Relaxed structures from a DFT study of interstitial H near the interface of Si3N4 on the polar faces of Al0.25Ga0.75N

They can include metastable forms and reference structures, such as a clean host or a free molecule. Learned potentials proposed many of the starting structures, and made any amorphous part.

A periodic cell (Al20Ga55H22N146Si50, net moment 1 μB), relaxed in r2SCAN:
293
Lattice="11.4786 0 0 -0.4415 11.4701 0 -0.3003 -0.2072 23.7841" pbc="T T T"
H 7.27 10.369 0.008
N 10.198 1.219 0.471
N 0.03 6.647 0.512
N 9.18 4.421 0.673
N 6.102 5.036 0.746
N 6.989 2.002 0.779
N 3.83 2.736 0.83
N 0.754 3.541 0.834
N 2.13 8.943 0.792
N 10.562 9.701 0.804
N 4.307 11.103 0.773
N 1.636 0.445 0.925
N 8.304 7.385 0.905
N 5.253 8.081 0.859
N 7.471 10.451 0.994
N 3.102 5.838 1.05
Ga 8.74 2.514 1.242
Ga 1.763 7.106 1.314
Ga 10.136 7.878 1.318
Al 9.252 10.989 1.305
Ga 6.537 0.301 1.424
Ga 3.357 0.912 1.436
Al 0.404 1.698 1.353
Ga 5.686 3.207 1.398
Ga 10.955 4.888 1.397
Ga 7.843 5.586 1.438
Al 4.806 6.307 1.398
Al 0.838 10.218 1.393
Ga 2.575 4.102 1.467
Ga 6.994 8.658 1.52
Ga 3.904 9.35 1.478
N 9.232 10.957 3.22
N 0.361 1.779 3.267
N 8.789 2.531 3.251
N 10.975 4.859 3.31
N 4.901 6.379 3.295
N 1.69 7.19 3.282
N 10.098 7.86 3.277
N 0.854 10.113 3.303
N 6.528 0.227 3.369
N 3.486 0.976 3.38
N 5.654 3.338 3.356
N 2.586 4.106 3.427
N 7.839 5.557 3.36
N 6.965 8.643 3.427
N 3.899 9.337 3.403
Al 3.075 5.953 3.701
Ga 1.679 0.468 3.921
Ga 10.099 1.257 3.936
Ga 6.994 2.033 3.935
Ga 10.547 9.665 3.918
Ga 3.894 2.777 4.005
Ga 0.817 3.536 3.982
Ga 9.212 4.299 3.951
Al 6.093 5.077 3.952
Ga -0.028 6.63 3.967
Ga 8.333 7.359 3.963
Al 5.239 8.11 3.996
Al 2.129 8.896 3.976
Ga 7.462 10.456 3.96
Ga 4.344 11.162 4.025
N 3.113 6.31 5.586
N 6.093 5.045 5.843
N 1.679 0.47 5.897
N 10.067 1.21 5.888
N 6.982 1.97 5.906
N 3.91 2.656 5.943
N 0.715 3.475 5.933
N 9.255 4.306 5.903
H 2.841 5.331 5.896
N -0.011 6.559 5.924
N 8.339 7.36 5.902
N 5.246 8.185 5.875
N 2.147 8.941 5.883
N 10.528 9.65 5.874
N 7.426 10.47 5.912
N 4.386 11.115 5.975
Al 6.55 0.218 6.529
Ga 8.756 2.503 6.513
Ga 5.65 3.259 6.543
Al 10.995 4.796 6.529
Ga 7.87 5.556 6.487
Ga 4.828 6.388 6.485
Al 1.706 7.202 6.46
Ga 10.115 7.867 6.52
Ga 7.002 8.666 6.501
Al 3.905 9.369 6.509
Ga 9.2 10.907 6.541
Ga 3.459 0.894 6.577
Ga 0.334 1.693 6.574
Ga 0.81 10.171 6.554
Ga 2.501 3.765 6.689
N 1.731 7.074 8.349
N 6.533 0.202 8.437
N 10.991 4.77 8.428
N 7.816 5.539 8.425
N 4.814 6.296 8.447
N 6.945 8.611 8.447
N 3.921 9.309 8.403
N 3.418 0.961 8.543
N 0.398 1.666 8.547
N 8.753 2.489 8.458
N 5.616 3.264 8.504
N 10.107 7.891 8.465
N 0.839 10.174 8.53
N 9.204 10.894 8.495
N 2.581 3.904 8.62
Ga 9.191 4.301 9.029
Al 6.095 5.016 9.044
Ga -0.034 6.584 9.019
Ga 8.313 7.344 9.009
Al 5.218 8.07 9.021
Ga 10.07 1.211 9.123
Ga 6.978 1.985 9.096
Ga 3.01 5.768 9.061
Ga 2.154 8.838 9.107
Ga 7.422 10.392 9.088
Ga 4.311 11.105 9.075
Al 1.71 0.43 9.191
Al 3.91 2.696 9.164
Ga 0.795 3.471 9.197
Ga 10.553 9.674 9.19
N 6.121 4.985 10.941
N -0.018 6.624 10.944
N 8.341 7.364 10.919
N 5.206 8.064 10.908
N 3.914 2.725 11.05
N 9.186 4.299 10.953
N 2.958 5.816 11.021
N 7.425 10.394 11.049
N 4.262 11.024 11.016
N 1.683 0.435 11.116
N 10.059 1.275 11.065
N 7.039 1.964 11.069
N 2.176 8.784 11.075
N 0.793 3.467 11.185
N 10.552 9.737 11.209
Ga 10.954 4.856 11.539
Ga 6.462 0.151 11.595
Al 8.783 2.565 11.585
Ga 5.677 3.214 11.649
Ga 7.852 5.607 11.582
Ga 4.772 6.253 11.55
Ga 10.095 7.883 11.598
Ga 6.978 8.577 11.557
Al 3.925 9.243 11.604
Ga 3.474 0.934 11.744
Al 0.337 1.675 11.688
Al 1.669 7.048 11.671
Ga 2.6 4.034 11.785
Ga 9.123 11.005 11.765
Ga 0.937 10.093 11.871
H 3.718 1.087 13.321
H 0.196 1.451 13.26
N 6.092 0.002 13.427
N 8.94 2.938 13.39
N 5.001 6.101 13.449
N 6.974 8.273 13.446
N 10.784 5.197 13.46
N 8.066 5.762 13.498
N 1.39 7.139 13.544
N 9.987 7.809 13.492
N 4.053 8.682 13.552
N 5.577 3.136 13.739
N 2.949 4.269 13.658
N 9.019 -0.014 13.807
N 1.568 9.819 13.815
H -0.024 4.529 13.874
Si 9.139 4.559 13.94
H 4.256 9.618 13.943
H 6.547 3.388 13.963
Si 8.389 7.408 14.004
Si 5.485 7.609 14.04
Si -0.219 6.836 14.115
Si 4.551 4.65 14.212
H 0.439 2.64 14.298
Si 2.378 8.332 14.314
H 9.32 10.963 14.359
Si 5.603 1.336 14.453
Si 6.955 11.177 14.488
Si 8.837 1.713 14.569
N 0.547 3.382 15.002
N 7.259 1.377 15.15
Si 2.169 3.893 15.119
Si 0.894 10.598 15.107
N 1.526 0.8 15.376
N 10.668 10.645 15.531
N 9.195 4.314 15.608
N 3.367 2.736 15.71
N 8.46 7.854 15.711
N 4.656 0.46 15.775
N 10.092 1.831 15.773
N 5.685 7.649 15.752
N 6.584 10.171 15.79
N 4.705 4.836 15.944
N -0.386 6.793 15.867
Si 10.612 3.453 16.028
N 2.803 8.041 16.004
Si -0.101 0.805 16.135
Si 3.021 1.174 16.145
H 9.039 5.11 16.213
N 1.946 5.251 16.243
Si 7.031 8.583 16.294
Si 9.802 7.585 16.746
Si 4.367 7.925 16.745
N 1.282 10.019 16.749
Si 4.536 3.345 16.838
Si 5.265 10.86 16.779
H 6.423 2.068 16.922
Si 0.497 5.751 17.002
Si 3.439 5.394 17.05
Si -0.368 10.197 17.151
N 4.242 9.571 17.385
N 11.072 4.209 17.467
Si 2.506 9.162 17.451
N 5.697 2.368 17.579
H 6.81 6.045 17.686
N 2.589 1.351 17.791
N 10.295 8.916 17.792
N -0.146 0.314 17.861
N 9.397 6.434 17.939
N 6.851 0.12 18.03
N 4.05 6.701 17.95
N 7.08 8.765 18.008
N 3.489 4.006 18.053
H 2.027 0.617 18.195
N 0.605 6.747 18.439
H 8.753 2.137 18.485
Si 7.925 5.992 18.644
Si 7.37 10.359 18.733
Si 2.664 2.735 18.79
Si 10.061 3.887 18.905
Si 5.916 1.278 19.006
N 9.641 2.205 18.978
N 8.353 4.427 19.189
Si 10.566 6.514 19.222
N 2.105 8.851 19.19
Si 10.36 0.685 19.276
N 8.975 10.672 19.361
Si 10.107 9.298 19.495
Si 6.497 8.126 19.571
Si 4.272 6.28 19.672
N 4.974 -0.058 19.808
N 1.29 3.03 19.818
Si 1.604 7.27 19.79
N 10.928 4.98 19.93
N 3.802 2.31 19.98
N 5.425 4.906 20.012
N 2.563 5.862 20.128
N 7.494 6.862 20.097
N 4.889 7.926 20.125
N 6.395 2.477 20.227
N 9.897 7.772 20.168
N 6.636 9.756 20.172
Si 7.111 4.042 20.286
N 2.138 0.323 20.366
Si 1.715 10.068 20.434
Si 1.124 4.657 20.465
N -0.031 9.891 20.451
Si 3.77 0.749 20.649
Si 4.89 3.375 20.605
Si 4.779 9.743 20.656
Si 1.123 1.602 20.908
N 10.985 0.939 20.997
H -0.391 10.705 20.967
Si 8.69 7.375 21.316
N 0.702 7.374 21.407
H 0.165 8.24 21.365
N 3.136 9.885 21.531
Si 7.261 10.098 21.769
N 8.368 0.288 22.013
N 7.352 4.318 22.024
N 0.777 4.84 22.18
N 9.54 6.031 22.202
N 8.204 8.749 22.17
H 7.564 0.832 22.348
N 4.071 0.954 22.327
N 4.505 3.659 22.262
N 5.529 10.157 22.259
Si 9.807 1.264 22.373
N 1.667 2.308 22.391
N 10.112 3.045 22.373
H 5.481 6.144 22.379
Si -0.172 6.249 22.484
Si 8.959 4.409 22.682
Si 5.775 4.753 22.78
Si 4.051 10.843 22.809
Si 3.421 2.425 22.893
Si 0.371 3.361 22.894
H 4.991 7.971 23.625
H 1.916 8.748 23.556
H 10.206 9.468 23.564
H 7.946 7.332 23.677

A periodic cell (Al20Ga55H22N146Si50, net moment 1 μB), relaxed in r2SCAN:
293
Lattice="11.4786 0 0 -0.4415 11.4701 0 -0.3003 -0.2072 23.7841" pbc="T T T"
H 7.266 10.36 0.011
N 10.195 1.207 0.463
N 0.023 6.648 0.489
N 9.172 4.416 0.66
N 6.106 5.031 0.725
N 6.982 1.997 0.765
N 3.835 2.72 0.801
N 0.728 3.526 0.809
N 5.251 8.092 0.839
N 2.129 8.956 0.784
N 10.559 9.7 0.814
N 4.303 11.099 0.767
N 1.634 0.444 0.935
N 8.293 7.389 0.903
N 7.465 10.448 0.997
Ga 8.736 2.504 1.244
N 3.091 5.832 1.207
Al 4.867 6.321 1.346
Ga 1.705 7.152 1.276
Ga 10.123 7.879 1.326
Al 9.245 10.989 1.311
Ga 6.534 0.302 1.427
Ga 3.359 0.901 1.437
Al 0.384 1.684 1.352
Ga 5.69 3.201 1.393
Ga 2.531 4.001 1.399
Ga 10.936 4.888 1.394
Ga 7.852 5.585 1.436
Al 0.828 10.222 1.408
Ga 6.993 8.663 1.536
Ga 3.905 9.359 1.486
Al 3.056 5.875 3.139
N 9.226 10.955 3.227
N 0.357 1.777 3.269
N 8.78 2.532 3.253
N 5.651 3.344 3.348
N 10.968 4.859 3.308
N 4.872 6.369 3.29
N 1.708 7.163 3.306
N 10.1 7.857 3.286
N 0.862 10.095 3.316
N 6.521 0.226 3.37
N 3.488 0.979 3.382
N 2.57 4.068 3.372
N 7.823 5.562 3.358
N 6.942 8.635 3.442
N 3.892 9.332 3.408
Ga 1.68 0.465 3.924
Ga 10.091 1.26 3.941
Ga 6.992 2.033 3.94
Ga 10.543 9.665 3.93
Ga 3.899 2.779 3.998
Ga 0.802 3.539 3.979
Ga 9.199 4.3 3.955
Al 6.085 5.076 3.964
Ga -0.035 6.622 3.986
Ga 8.328 7.359 3.973
Al 5.214 8.097 4.008
Al 2.134 8.874 3.994
Ga 7.455 10.455 3.971
Ga 4.34 11.163 4.035
H 2.981 5.656 5.135
N 1.692 0.47 5.897
N 10.09 1.236 5.895
N 6.975 1.971 5.91
N 3.886 2.76 5.941
N 0.776 3.549 5.936
N 9.253 4.312 5.908
N 6.096 5.057 5.853
N -0.029 6.569 5.941
N 8.327 7.37 5.911
N 5.182 8.129 5.888
N 2.159 8.853 5.898
N 10.534 9.661 5.884
N 7.414 10.467 5.924
N 4.364 11.131 5.987
N 2.985 5.826 6.133
Al 6.541 0.223 6.54
Ga 8.756 2.509 6.519
Ga 5.663 3.271 6.549
Al 10.981 4.811 6.535
Ga 7.874 5.566 6.503
Ga 10.102 7.885 6.535
Ga 6.974 8.657 6.509
Al 3.888 9.37 6.532
Ga 9.206 10.925 6.547
Ga 3.452 0.962 6.575
Ga 0.371 1.736 6.571
Ga 2.542 3.972 6.634
Ga 4.826 6.341 6.577
Al 1.673 7.141 6.555
Ga 0.824 10.159 6.559
N 6.53 0.222 8.443
N 10.992 4.796 8.432
N 7.819 5.559 8.44
N 1.714 7.112 8.425
N 3.918 9.332 8.422
N 3.42 1.006 8.54
N 0.412 1.704 8.544
N 8.753 2.508 8.462
N 5.622 3.294 8.507
N 4.832 6.325 8.517
N 10.1 7.916 8.478
N 6.937 8.632 8.454
N 0.845 10.201 8.534
N 9.208 10.92 8.499
N 2.602 3.993 8.56
Ga 9.194 4.317 9.037
Ga 8.308 7.366 9.023
Ga 10.081 1.239 9.121
Ga 6.978 2.004 9.101
Al 3.902 2.75 9.143
Al 6.108 5.035 9.078
Ga 3.015 5.821 9.12
Ga -0.054 6.609 9.052
Al 5.221 8.103 9.055
Ga 2.151 8.873 9.14
Ga 7.425 10.415 9.091
Ga 4.307 11.138 9.078
Al 1.715 0.461 9.188
Ga 0.821 3.513 9.175
Ga 10.555 9.699 9.198
N 8.34 7.385 10.932
N 5.209 8.096 10.937
N 3.907 2.763 11.034
N 9.191 4.318 10.961
N 6.128 5.004 10.965
N -0.022 6.645 10.969
N 4.26 11.053 11.018
N 1.689 0.462 11.117
N 10.066 1.3 11.066
N 7.038 1.984 11.073
N 2.963 5.846 11.06
N 2.181 8.812 11.101
N 7.43 10.415 11.052
N 0.81 3.496 11.166
N 10.558 9.76 11.219
Ga 10.96 4.871 11.545
Ga 6.466 0.17 11.595
Al 8.784 2.583 11.588
Ga 7.86 5.626 11.595
Ga 4.783 6.278 11.57
Ga 10.094 7.909 11.611
Ga 6.984 8.604 11.574
Al 3.928 9.275 11.629
Ga 3.479 0.969 11.732
Al 0.344 1.706 11.678
Ga 5.675 3.233 11.653
Al 1.667 7.076 11.69
Ga 2.601 4.059 11.798
Ga 9.129 11.028 11.766
Ga 0.94 10.121 11.883
H 3.761 1.133 13.316
H 0.209 1.502 13.253
N 6.091 0.001 13.424
N 8.936 2.95 13.396
N 10.786 5.206 13.468
N 8.07 5.776 13.51
N 5.005 6.114 13.465
N 9.99 7.823 13.504
N 6.978 8.287 13.46
N 1.392 7.153 13.56
N 4.057 8.696 13.572
N 5.576 3.147 13.737
N 2.953 4.279 13.667
N 9.016 0.001 13.813
N 1.579 9.833 13.823
H -0.022 4.539 13.884
Si 9.141 4.569 13.947
H 6.548 3.392 13.962
Si 8.394 7.42 14.013
H 4.26 9.629 13.968
Si -0.217 6.846 14.122
Si 5.489 7.622 14.051
Si 4.556 4.659 14.218
H 0.439 2.651 14.294
Si 2.382 8.344 14.325
Si 5.586 1.337 14.441
H 9.317 10.975 14.36
Si 6.952 11.186 14.489
Si 8.828 1.723 14.572
N 0.548 3.387 15.006
N 7.247 1.386 15.146
Si 2.17 3.896 15.123
Si 0.895 10.606 15.111
N 1.521 0.808 15.373
N 10.668 10.647 15.531
N 9.196 4.321 15.614
N 3.368 2.736 15.711
N 8.464 7.861 15.719
N 4.65 0.457 15.772
N 10.088 1.837 15.773
N 5.688 7.653 15.762
N 6.583 10.176 15.79
N 4.711 4.837 15.949
N -0.384 6.796 15.873
Si 10.613 3.457 16.029
N 2.803 8.045 16.015
Si -0.105 0.809 16.131
Si 3.019 1.175 16.141
H 9.046 5.117 16.219
N 1.95 5.252 16.248
Si 7.034 8.589 16.296
Si 4.539 3.344 16.837
Si 9.806 7.589 16.75
Si 4.369 7.929 16.752
N 1.284 10.028 16.753
Si 5.264 10.862 16.776
H 6.42 2.061 16.912
Si 0.499 5.752 17.002
Si 3.443 5.394 17.052
Si -0.368 10.201 17.151
N 4.244 9.575 17.391
N 11.075 4.211 17.468
Si 2.507 9.168 17.451
N 5.698 2.363 17.575
H 6.812 6.045 17.679
N 2.589 1.349 17.788
N 10.302 8.918 17.795
N -0.148 0.317 17.857
N 9.4 6.436 17.941
N 6.857 0.119 18.027
N 4.053 6.701 17.953
N 7.083 8.767 18.009
N 3.494 4.004 18.054
H 2.022 0.617 18.188
N 0.607 6.745 18.439
H 8.759 2.139 18.461
Si 7.926 5.993 18.639
Si 7.372 10.359 18.733
Si 2.663 2.733 18.782
Si 10.062 3.886 18.902
Si 5.921 1.272 18.998
N 9.637 2.206 18.971
N 8.354 4.427 19.181
Si 10.568 6.514 19.223
N 2.108 8.849 19.187
Si 10.358 0.686 19.268
N 8.976 10.671 19.359
Si 10.109 9.298 19.496
Si 6.499 8.125 19.568
Si 4.275 6.279 19.669
N 4.977 -0.064 19.8
N 1.287 3.028 19.808
Si 1.608 7.267 19.783
N 10.929 4.979 19.931
N 3.795 2.307 19.978
N 5.427 4.904 20.007
N 2.567 5.859 20.127
N 7.493 6.859 20.093
N 4.892 7.923 20.125
N 6.391 2.475 20.219
N 9.897 7.772 20.169
N 6.636 9.754 20.171
Si 7.11 4.038 20.272
N 2.14 0.316 20.355
Si 1.715 10.062 20.43
Si 1.128 4.654 20.456
N -0.03 9.886 20.456
Si 3.771 0.742 20.634
Si 4.888 3.373 20.591
Si 4.779 9.737 20.651
Si 1.122 1.594 20.89
N 10.986 0.936 20.979
H -0.388 10.704 20.966
Si 8.686 7.372 21.312
N 0.706 7.368 21.397
H 0.172 8.238 21.362
N 3.134 9.876 21.528
Si 7.259 10.092 21.768
N 8.365 0.279 22.008
N 7.35 4.312 22.009
N 4.5 3.658 22.249
N 0.782 4.833 22.178
N 9.535 6.022 22.191
N 8.198 8.74 22.172
H 7.564 0.827 22.346
N 4.076 0.943 22.312
N 5.527 10.146 22.258
Si 9.813 1.245 22.367
N 1.664 2.3 22.376
N 10.103 3.035 22.357
H 5.47 6.136 22.371
Si -0.181 6.244 22.46
Si 8.955 4.401 22.67
Si 5.781 4.742 22.757
Si 4.049 10.834 22.801
Si 3.422 2.41 22.864
Si 0.352 3.345 22.866
H 1.912 8.782 23.547
H 5.008 8.018 23.61
H 10.211 9.473 23.572
H 7.935 7.349 23.676

A periodic cell (Al20Ga55H22N146Si50, net moment 1 μB), relaxed in r2SCAN:
293
Lattice="11.4786 0 0 -0.4415 11.4701 0 -0.3003 -0.2072 23.7841" pbc="T T T"
H 7.267 10.325 0.012
N 10.196 1.202 0.468
N 0.045 6.631 0.529
N 9.169 4.406 0.665
N 6.989 1.982 0.776
N 3.833 2.715 0.831
N 0.756 3.515 0.826
N 6.097 5.027 0.76
N 2.131 8.906 0.813
N 10.561 9.685 0.808
N 4.304 11.084 0.773
N 1.638 0.414 0.932
N 3.116 5.798 0.923
N 8.302 7.375 0.909
N 5.245 8.046 0.896
N 7.466 10.427 0.996
Ga 8.74 2.498 1.235
Al 0.405 1.673 1.342
Ga 1.812 7.053 1.333
Ga 10.137 7.862 1.309
Al 9.247 10.971 1.305
Ga 6.535 0.281 1.419
Ga 3.358 0.895 1.432
Ga 5.689 3.192 1.392
Ga 2.58 4.098 1.449
Ga 10.948 4.857 1.369
Ga 7.84 5.575 1.438
Al 4.774 6.271 1.434
Al 0.84 10.187 1.401
Ga 6.986 8.638 1.534
Ga 3.903 9.334 1.485
N 8.789 2.518 3.245
N 9.222 10.941 3.222
N 0.357 1.74 3.259
N 10.963 4.827 3.269
N 1.762 7.121 3.32
N 10.096 7.852 3.283
N 0.857 10.071 3.313
N 6.525 0.212 3.366
N 3.487 0.956 3.379
N 5.663 3.326 3.351
N 2.575 4.06 3.402
N 7.834 5.555 3.361
N 4.843 6.335 3.356
N 6.947 8.623 3.44
N 3.899 9.326 3.41
Ga 1.685 0.435 3.919
Ga 10.093 1.243 3.937
Ga 6.997 2.018 3.927
Ga 9.207 4.29 3.937
Al 3.072 5.834 3.905
Ga -0.029 6.618 3.869
Ga 10.541 9.661 3.933
Ga 3.905 2.754 3.983
Ga 0.803 3.493 3.953
Al 6.1 5.059 3.97
Ga 8.324 7.352 3.982
Al 5.218 8.085 4.007
Al 2.139 8.855 3.978
Ga 7.452 10.441 3.966
Ga 4.343 11.147 4.029
H 1.063 5.504 5.338
N 0.366 6.171 5.713
N 3.082 5.827 5.849
N 1.702 0.43 5.891
N 10.089 1.244 5.89
N 6.987 1.961 5.899
N 3.911 2.737 5.926
N 0.798 3.464 5.925
N 9.255 4.303 5.892
N 6.136 5.038 5.855
N 8.278 7.386 5.912
N 5.175 8.139 5.887
N 2.164 8.85 5.886
N 10.512 9.704 5.88
N 7.409 10.47 5.92
N 4.368 11.131 5.981
Al 6.539 0.223 6.532
Ga 8.753 2.506 6.512
Ga 5.678 3.263 6.534
Ga 2.597 4.027 6.529
Al 10.979 4.705 6.54
Ga 7.891 5.574 6.503
Ga 4.823 6.318 6.522
Al 1.819 7.103 6.507
Ga 6.944 8.668 6.511
Al 3.888 9.375 6.521
Ga 9.188 10.948 6.55
Ga 3.452 0.957 6.564
Ga 0.392 1.691 6.565
Ga 10.043 7.941 6.586
Ga 0.817 10.127 6.557
N 6.528 0.226 8.437
N 10.985 4.795 8.418
N 7.822 5.566 8.439
N 1.721 7.104 8.379
N 3.909 9.336 8.413
N 3.416 1.006 8.527
N 0.412 1.699 8.539
N 8.751 2.517 8.455
N 5.627 3.292 8.493
N 2.611 4.009 8.487
N 4.83 6.324 8.483
N 10.066 7.96 8.543
N 6.926 8.642 8.456
N 0.836 10.197 8.531
N 9.198 10.937 8.501
Ga 9.189 4.324 9.038
Ga -0.063 6.627 9.008
Ga 8.285 7.373 9.04
Al 5.209 8.101 9.038
Ga 10.078 1.251 9.12
Ga 6.975 2.006 9.096
Al 3.898 2.759 9.107
Ga 0.841 3.518 9.137
Al 6.104 5.038 9.058
Ga 3.02 5.817 9.092
Ga 2.142 8.868 9.122
Ga 7.42 10.42 9.094
Ga 4.303 11.14 9.069
Al 1.715 0.457 9.179
Ga 10.546 9.728 9.223
N -0.025 6.651 10.939
N 8.323 7.385 10.945
N 5.199 8.096 10.924
N 3.897 2.77 11.006
N 9.186 4.322 10.959
N 6.12 5.006 10.95
N 2.958 5.848 11.038
N 4.256 11.055 11.01
N 1.684 0.462 11.104
N 10.061 1.307 11.063
N 7.033 1.988 11.067
N 0.812 3.502 11.134
N 2.171 8.814 11.087
N 7.425 10.42 11.055
N 10.551 9.774 11.237
Ga 10.961 4.878 11.525
Ga 6.458 0.175 11.594
Al 8.779 2.588 11.586
Ga 5.664 3.235 11.637
Ga 7.849 5.625 11.597
Ga 4.775 6.28 11.56
Ga 10.088 7.91 11.599
Ga 6.97 8.608 11.575
Al 3.919 9.275 11.616
Ga 3.472 0.976 11.716
Al 0.345 1.714 11.659
Al 1.659 7.077 11.674
Ga 2.598 4.064 11.785
Ga 9.122 11.038 11.776
Ga 0.936 10.126 11.884
H 0.22 1.517 13.237
H 3.732 1.135 13.296
N 6.086 0.011 13.424
N 8.931 2.952 13.392
N 10.785 5.207 13.453
N 8.064 5.775 13.51
N 4.998 6.117 13.457
N 1.386 7.156 13.548
N 9.984 7.821 13.495
N 6.971 8.29 13.46
N 4.05 8.699 13.562
N 5.57 3.148 13.728
N 2.947 4.28 13.658
N 9.013 0.004 13.811
N 1.571 9.836 13.822
H 6.543 3.397 13.945
H -0.023 4.54 13.87
Si 9.14 4.572 13.941
Si 8.388 7.422 14.009
Si 5.481 7.624 14.049
H 4.252 9.632 13.959
Si -0.222 6.846 14.116
Si 4.55 4.661 14.213
H 0.436 2.654 14.293
Si 2.376 8.346 14.319
Si 5.591 1.346 14.447
H 9.312 10.978 14.362
Si 6.947 11.189 14.489
Si 8.828 1.728 14.572
N 0.545 3.393 15.002
N 7.248 1.39 15.148
Si 2.167 3.902 15.119
Si 0.889 10.608 15.113
N 1.517 0.81 15.377
N 10.663 10.651 15.534
N 9.198 4.325 15.608
N 3.364 2.741 15.707
N 8.459 7.864 15.716
N 4.649 0.465 15.771
N 10.087 1.841 15.772
N 5.681 7.657 15.76
N 6.579 10.18 15.79
N 4.704 4.84 15.945
N -0.388 6.797 15.869
Si 10.612 3.461 16.028
N 2.799 8.048 16.009
Si -0.109 0.812 16.137
Si 3.015 1.18 16.143
H 9.041 5.12 16.214
N 1.945 5.257 16.245
Si 7.029 8.592 16.296
Si 9.8 7.59 16.75
Si 4.533 3.348 16.838
Si 4.363 7.931 16.751
N 1.277 10.028 16.754
Si 5.26 10.867 16.779
H 6.419 2.07 16.922
Si 0.495 5.756 17.004
Si 3.437 5.397 17.053
Si -0.374 10.203 17.154
N 4.237 9.578 17.389
N 11.071 4.212 17.469
Si 2.501 9.168 17.454
N 5.692 2.369 17.579
H 6.806 6.048 17.688
N 2.589 1.354 17.791
N 10.294 8.92 17.796
N -0.152 0.32 17.863
N 9.394 6.437 17.941
N 6.849 0.124 18.032
N 4.048 6.704 17.953
N 7.078 8.77 18.009
N 3.487 4.007 18.053
H 2.032 0.617 18.196
N 0.601 6.749 18.441
H 8.741 2.141 18.502
Si 7.923 5.994 18.645
Si 7.367 10.362 18.736
Si 2.663 2.736 18.791
Si 10.057 3.888 18.906
Si 5.913 1.28 19.007
N 9.636 2.208 18.981
N 8.349 4.429 19.191
Si 10.563 6.514 19.224
N 2.102 8.85 19.191
Si 10.355 0.687 19.277
N 8.972 10.673 19.363
Si 10.105 9.298 19.499
Si 6.496 8.127 19.572
Si 4.269 6.28 19.674
N 4.974 -0.059 19.809
N 1.286 3.028 19.817
Si 1.601 7.269 19.793
N 10.923 4.98 19.932
N 3.799 2.309 19.984
N 5.42 4.906 20.015
N 2.559 5.86 20.128
N 7.494 6.863 20.099
N 4.888 7.926 20.126
N 6.393 2.48 20.227
N 9.896 7.772 20.172
N 6.634 9.756 20.174
Si 7.104 4.047 20.287
N 2.137 0.319 20.361
Si 1.713 10.064 20.435
Si 1.119 4.655 20.464
N -0.032 9.889 20.456
Si 3.769 0.746 20.648
Si 4.888 3.374 20.609
Si 4.777 9.739 20.656
Si 1.123 1.597 20.903
N 10.983 0.936 20.995
H -0.392 10.704 20.97
Si 8.69 7.374 21.32
N 0.702 7.37 21.413
H 0.162 8.235 21.373
N 3.134 9.879 21.531
Si 7.257 10.096 21.771
N 8.363 0.286 22.01
N 7.345 4.323 22.025
N 0.772 4.83 22.178
N 9.543 6.03 22.212
N 8.203 8.748 22.175
H 7.559 0.832 22.345
N 4.07 0.944 22.327
N 4.507 3.65 22.266
N 5.527 10.149 22.261
Si 9.803 1.258 22.369
N 1.668 2.297 22.387
N 10.107 3.037 22.371
H 5.471 6.143 22.39
Si -0.166 6.242 22.493
Si 8.954 4.405 22.677
Si 5.765 4.753 22.791
Si 4.047 10.831 22.808
Si 3.422 2.415 22.893
Si 0.371 3.348 22.888
H 1.911 8.7 23.576
H 10.209 9.458 23.568
H 7.941 7.328 23.682
H 4.975 7.904 23.66
